Relaxed crystal structures

BeAl2Se4 (I-4), relaxed in r2SCAN+rVV10:
{"group": "I-4", "cell": {"a": 5.354, "c": 10.787}, "sites": [["Be", "2a", 0, 0, 0], ["Al", "2b", 0, 0, 0.5], ["Al", "2c", 0, 0.5, 0.25], ["Se", "8g", 0.25, 0.227, 0.1259]]}

MgAl2Se4 (R-3m), relaxed in HSEsol:
{"group": "R-3m", "cell": {"a": 3.858, "c": 39.208}, "sites": [["Mg", "3a", 0, 0, 0], ["Al", "6c", 0, 0, 0.4277], ["Se", "6c", 0, 0, 0.3696], ["Se", "6c", 0, 0, 0.2121]]}

CaAl2Se4 (Cccm), relaxed in r2SCAN+rVV10:
{"group": "Cccm", "cell": {"a": 6.209, "b": 10.594, "c": 10.605}, "sites": [["Ca", "4a", 0, 0, 0.25], ["Al", "8l", 0.0013, 0.2613, 0], ["Se", "8k", 0.25, 0.25, 0.1724], ["Se", "8l", 0.7673, 0.0785, 0]]}

MgB2Se4 (I-4), relaxed in r2SCAN+rVV10:
{"group": "I-4", "cell": {"a": 5.639, "c": 8.555}, "sites": [["Mg", "2a", 0, 0, 0], ["B", "2b", 0, 0, 0.5], ["B", "2c", 0, 0.5, 0.25], ["Se", "8g", 0.2663, 0.3106, 0.1384]]}

BeAl2Se4 (I-42m), relaxed in r2SCAN+rVV10:
{"group": "I-42m", "cell": {"a": 5.398, "c": 10.66}, "sites": [["Be", "2a", 0, 0, 0], ["Al", "4d", 0, 0.5, 0.25], ["Se", "8i", 0.2481, 0.2481, 0.1137]]}

Be2SiSe4 (I-42m), relaxed in r2SCAN:
{"group": "I-42m", "cell": {"a": 5.291, "c": 10.13}, "sites": [["Si", "2a", 0, 0, 0], ["Be", "4d", 0, 0.5, 0.25], ["Se", "8i", 0.2539, 0.2539, 0.1256]]}

Be2SiSe4 (I-4), relaxed in r2SCAN:
{"group": "I-4", "cell": {"a": 5.174, "c": 10.5}, "sites": [["Si", "2a", 0, 0, 0], ["Be", "2b", 0, 0, 0.5], ["Be", "2c", 0, 0.5, 0.25], ["Se", "8g", 0.2551, 0.2494, 0.1298]]}

BeB2Se4 (I-4), relaxed in r2SCAN+rVV10:
{"group": "I-4", "cell": {"a": 4.985, "c": 9.5}, "sites": [["Be", "2a", 0, 0, 0], ["B", "2b", 0, 0, 0.5], ["B", "2c", 0, 0.5, 0.25], ["Se", "8g", 0.2593, 0.2678, 0.1305]]}

BeAl2Se4 (Pmn21), relaxed in r2SCAN+rVV10:
{"group": "Pmn2_1", "cell": {"a": 7.623, "b": 6.561, "c": 6.255}, "sites": [["Be", "2a", 0, 0.8236, 0], ["Al", "4b", 0.2486, 0.3337, 0.0017], ["Se", "2a", 0, 0.8385, 0.3607], ["Se", "2a", 0, 0.1466, 0.8696], ["Se", "4b", 0.2513, 0.3193, 0.386]]}

BeAl2Se4 (Pnma), relaxed in r2SCAN+rVV10:
{"group": "Pnma", "cell": {"a": 12.627, "b": 7.3, "c": 5.946}, "sites": [["Al", "4a", 0, 0, 0], ["Al", "4c", 0.2377, 0.25, 0.5052], ["Be", "4c", 0.4127, 0.25, 0.918], ["Se", "4c", 0.0724, 0.25, 0.7427], ["Se", "4c", 0.4104, 0.25, 0.2854], ["Se", "8d", 0.1649, 0.5099, 0.2533]]}

BeAl2Se4 (P-42m), relaxed in r2SCAN+rVV10:
{"group": "P-42m", "cell": {"a": 5.374, "c": 5.326}, "sites": [["Be", "1a", 0, 0, 0], ["Al", "2f", 0.5, 0, 0.5], ["Se", "4n", 0.2537, 0.2537, 0.2251]]}
